Relaxed crystal structures

SeCl4 (I41/amd), relaxed in r2SCAN:
{"group": "I4_1/amd", "origin": 2, "cell": {"a": 9.188, "c": 8.19}, "sites": [["Se", "4a", 0, 0.75, 0.125], ["Cl", "16h", 0, -0.0447, 0.2827]]}

SeCl4 (Fd-3m), relaxed in r2SCAN+rVV10:
{"group": "Fd-3m", "origin": 2, "cell": {"a": 10.505}, "sites": [["Se", "8a", 0.125, 0.125, 0.125], ["Cl", "32e", 0.2507, 0.2507, 0.2507]]}

CsCl4 (I41/amd), relaxed in r2SCAN+rVV10:
{"group": "I4_1/amd", "origin": 2, "cell": {"a": 6.742, "c": 13.766}, "sites": [["Cs", "4a", 0, 0.75, 0.125], ["Cl", "16h", 0, 0.9181, 0.368]]}

RbCl4 (I41/amd), relaxed in r2SCAN+rVV10:
{"group": "I4_1/amd", "origin": 2, "cell": {"a": 6.625, "c": 13.259}, "sites": [["Rb", "4a", 0, 0.75, 0.125], ["Cl", "16h", 0, 0.9207, 0.3609]]}
